Relaxed crystal structures

BiSeCl (C2/m), relaxed in r2SCAN+D4:
{"group": "C2/m", "cell": {"a": 14.284, "b": 4.102, "c": 7.199, "beta": 120.23}, "sites": [["Bi", "4i", 0.2456, 0, 0.2275], ["Se", "4i", 0.3846, 0, 0.0547], ["Cl", "4i", 0.8795, 0, 0.546]]}

SbSeCl (C2/m), relaxed in r2SCAN+D4:
{"group": "C2/m", "cell": {"a": 11.856, "b": 3.999, "c": 8.035, "beta": 117.98}, "sites": [["Sb", "4i", 0.2079, 0, 0.1775], ["Se", "4i", 0.4009, 0, 0.1041], ["Cl", "4i", 0.8404, 0, 0.4217]]}

HgICl (Pmm2), relaxed in r2SCAN+D4:
{"group": "Pmm2", "cell": {"a": 4.492, "b": 4.11, "c": 5.659}, "sites": [["Hg", "1a", 0, 0, 0.5], ["I", "1c", 0.5, 0, 0.7895], ["Cl", "1b", 0, 0.5, 0.2253]]}

HgICl (Pmc21), relaxed in r2SCAN+D4:
{"group": "Pmc2_1", "cell": {"a": 4.438, "b": 4.146, "c": 11.115}, "sites": [["Hg", "2a", 0, 0.0855, 0], ["I", "2b", 0.5, 0.079, 0.362], ["Cl", "2a", 0, 0.4615, 0.6431]]}

AuSeCl (P21/c), relaxed in r2SCAN+D4:
{"group": "P2_1/c", "cell": {"a": 7.944, "b": 5.782, "c": 7.49, "beta": 115.04}, "sites": [["Au", "4e", 0.1275, 0.2476, 0.1453], ["Se", "4e", 0.1553, 0.9671, 0.9095], ["Cl", "4e", 0.3739, 0.4542, 0.1309]]}

AuSCl (P21/c), relaxed in r2SCAN+D4:
{"group": "P2_1/c", "cell": {"a": 7.738, "b": 5.62, "c": 7.433, "beta": 115.3}, "sites": [["Au", "4e", 0.1201, 0.244, 0.1443], ["S", "4e", 0.1453, 0.991, 0.9051], ["Cl", "4e", 0.3612, 0.4753, 0.1272]]}

HgICl (Cmcm), relaxed in r2SCAN+D4:
{"group": "Cmcm", "cell": {"a": 4.419, "b": 16.245, "c": 5.942}, "sites": [["Hg", "4c", 0, 0.0852, 0.25], ["I", "4c", 0, 0.6888, 0.25], ["Cl", "4c", 0, 0.9342, 0.25]]}

AuOCl (P21/c), relaxed in r2SCAN+D4:
{"group": "P2_1/c", "cell": {"a": 8.135, "b": 4.795, "c": 6.86, "beta": 118.66}, "sites": [["Au", "4e", 0.1089, 0.2421, 0.1602], ["O", "4e", 0.1069, 0.033, 0.9061], ["Cl", "4e", 0.3402, 0.5276, 0.1893]]}

GeSbCl (Pnnm), relaxed in r2SCAN+D4:
{"group": "Pnnm", "cell": {"a": 5.854, "b": 14.394, "c": 4.112}, "sites": [["Ge", "4g", 0.0019, 0.1977, 0], ["Sb", "4g", 0.2426, 0.3548, 0], ["Cl", "4g", 0.2581, 0.0821, 0]]}

YTeCl (Pmmn), relaxed in r2SCAN+D4:
{"group": "Pmmn", "origin": 2, "cell": {"a": 4.163, "b": 6.081, "c": 7.913}, "sites": [["Y", "2b", 0.25, 0.75, 0.1548], ["Te", "2a", 0.25, 0.25, 0.1336], ["Cl", "2a", 0.25, 0.25, 0.6349]]}

HgICl (Pmc21), relaxed in r2SCAN+rVV10:
{"group": "Pmc2_1", "cell": {"a": 4.43, "b": 4.141, "c": 10.771}, "sites": [["Hg", "2a", 0, 0.1003, 0], ["I", "2b", 0.5, 0.0876, 0.3622], ["Cl", "2a", 0, 0.4523, 0.6489]]}
